Relaxed crystal structures

HoCuSeS (P3m1), relaxed in r2SCAN+rVV10:
{"group": "P3m1", "cell": {"a": 3.993, "c": 6.142}, "sites": [["Ho", "1a", 0, 0, 0], ["Cu", "1b", "1/3", "2/3", 0.4107], ["Se", "1c", "2/3", "1/3", 0.2848], ["S", "1b", "1/3", "2/3", 0.7805]]}

HoAgS2 (P3m1), relaxed in r2SCAN+rVV10:
{"group": "P3m1", "cell": {"a": 3.986, "c": 6.593}, "sites": [["Ho", "1a", 0, 0, 0], ["Ag", "1b", "1/3", "2/3", 0.4211], ["S", "1c", "2/3", "1/3", 0.2336], ["S", "1b", "1/3", "2/3", 0.7927]]}

HoAuTeS (P3m1), relaxed in r2SCAN+rVV10:
{"group": "P3m1", "cell": {"a": 4.275, "c": 6.668}, "sites": [["Ho", "1a", 0, 0, 0], ["Au", "1b", "1/3", "2/3", 0.4712], ["Te", "1c", "2/3", "1/3", 0.285], ["S", "1b", "1/3", "2/3", 0.8322]]}

HoAuS2 (P3m1), relaxed in r2SCAN+rVV10:
{"group": "P3m1", "cell": {"a": 4.031, "c": 6.303}, "sites": [["Ho", "1a", 0, 0, 0], ["Au", "1b", "1/3", "2/3", 0.4005], ["S", "1c", "2/3", "1/3", 0.2374], ["S", "1b", "1/3", "2/3", 0.7842]]}

CuScTeS (P3m1), relaxed in r2SCAN+rVV10:
{"group": "P3m1", "cell": {"a": 4.01, "c": 6.349}, "sites": [["Sc", "1a", 0, 0, 0], ["Cu", "1b", "1/3", "2/3", 0.472], ["Te", "1c", "2/3", "1/3", 0.297], ["S", "1b", "1/3", "2/3", 0.8213]]}

HoCuTeS (P3m1), relaxed in r2SCAN+rVV10:
{"group": "P3m1", "cell": {"a": 4.175, "c": 6.315}, "sites": [["Ho", "1a", 0, 0, 0], ["Cu", "1b", "1/3", "2/3", 0.4492], ["Te", "1c", "2/3", "1/3", 0.3104], ["S", "1b", "1/3", "2/3", 0.8088]]}

HoAgSeS (P3m1), relaxed in r2SCAN+rVV10:
{"group": "P3m1", "cell": {"a": 4.076, "c": 6.744}, "sites": [["Ho", "1a", 0, 0, 0], ["Ag", "1b", "1/3", "2/3", 0.4449], ["Se", "1c", "2/3", "1/3", 0.2478], ["S", "1b", "1/3", "2/3", 0.8078]]}

HoAuSeS (P3m1), relaxed in r2SCAN+rVV10:
{"group": "P3m1", "cell": {"a": 4.127, "c": 6.454}, "sites": [["Ho", "1a", 0, 0, 0], ["Au", "1b", "1/3", "2/3", 0.4313], ["Se", "1c", "2/3", "1/3", 0.2513], ["S", "1b", "1/3", "2/3", 0.8021]]}

HoAgTeS (P3m1), relaxed in r2SCAN+rVV10:
{"group": "P3m1", "cell": {"a": 4.231, "c": 6.941}, "sites": [["Ho", "1a", 0, 0, 0], ["Ag", "1b", "1/3", "2/3", 0.4786], ["Te", "1c", "2/3", "1/3", 0.2761], ["S", "1b", "1/3", "2/3", 0.8329]]}
